Relaxed structures: F-43m InP(110) on Pm-3m BaZrO3(110)

1 cell of InP(110) on 1 of BaZrO3(110), with [1-10] along [001]; the film is strained by +0.8% and +0.8% in the plane and −0.5% along its normal. The learned potential PET-MAD placed the film on the substrate, for up to three pairs of terminations. DFT then relaxed up to 6 Å on each side of the interface, with the rest of the substrate held and the rest of the film rigid, and the same atoms of each slab alone.

The strained slab of F-43m InP(110) alone (11 In and 11 P atoms), relaxed in r2SCAN+rVV10:
22
Lattice="4.1947 0 0 0 5.9322 0 0 0 34.56" pbc="T T F"
P 3.046 1.868 6.711
In 0.948 3.094 7.372
In 3.047 0.545 8.911
P 0.949 5.009 9.015
P 3.047 2.015 11.045
In 0.95 3.496 11.097
In 3.046 0.549 13.14
P 0.949 5.011 13.14
P 3.047 2.044 15.211
In 0.948 3.516 15.211
In 3.046 0.549 17.281
P 0.949 5.011 17.282
P 3.047 2.044 19.352
In 0.948 3.516 19.352
In 3.046 0.549 21.423
P 0.949 5.011 21.423
P 3.052 2.013 23.517
In 0.954 3.493 23.456
P 0.96 5.004 25.543
In 3.058 0.53 25.636
In 0.955 3.096 27.184
P 3.055 1.873 27.833
